Relaxed crystal structures

Mg2Ag6Al (P42/mnm), relaxed in r2SCAN:
{"group": "P4_2/mnm", "cell": {"a": 8.412, "c": 4.353}, "sites": [["Mg", "4f", 0.3024, 0.3024, 0], ["Ag", "4g", 0.3678, 0.6322, 0], ["Ag", "8i", 0.0275, 0.6688, 0], ["Al", "2a", 0, 0, 0]]}

Mg3Ag4 (R-3), relaxed in r2SCAN:
{"group": "R-3", "cell": {"a": 12.32, "c": 5.702}, "sites": [["Mg", "18f", 0.1457, 0.4321, -0.0082], ["Ag", "18f", 0.1397, 0.4244, 0.4951], ["Ag", "3a", 0, 0, 0], ["Ag", "3b", 0, 0, 0.5]]}

Mg5Ag4 (P63/mcm), relaxed in r2SCAN:
{"group": "P6_3/mcm", "cell": {"a": 8.219, "c": 5.758}, "sites": [["Mg", "4d", "1/3", "2/3", 0], ["Mg", "6g", 0.2971, 0, 0.25], ["Ag", "2b", 0, 0, 0], ["Ag", "6g", 0.6314, 0, 0.25]]}

Mg5Ag4 (I4/mmm), relaxed in r2SCAN:
{"group": "I4/mmm", "cell": {"a": 3.319, "c": 30.18}, "sites": [["Mg", "2a", 0, 0, 0], ["Mg", "4e", 0, 0, 0.1086], ["Mg", "4e", 0, 0, 0.2159], ["Ag", "4e", 0, 0, 0.3363], ["Ag", "4e", 0, 0, 0.4455]]}

Ba4MgAg3 (Pmm2), relaxed in PBEsol:
{"group": "Pmm2", "cell": {"a": 4.694, "b": 4.885, "c": 12.56}, "sites": [["Ba", "1a", 0, 0, 0], ["Ba", "1b", 0, 0.5, 0.2653], ["Ba", "1c", 0.5, 0, 0.4779], ["Ba", "1d", 0.5, 0.5, 0.7786], ["Mg", "1a", 0, 0, 0.6886], ["Ag", "1b", 0, 0.5, 0.5688], ["Ag", "1c", 0.5, 0, 0.1948], ["Ag", "1d", 0.5, 0.5, 0.0703]]}
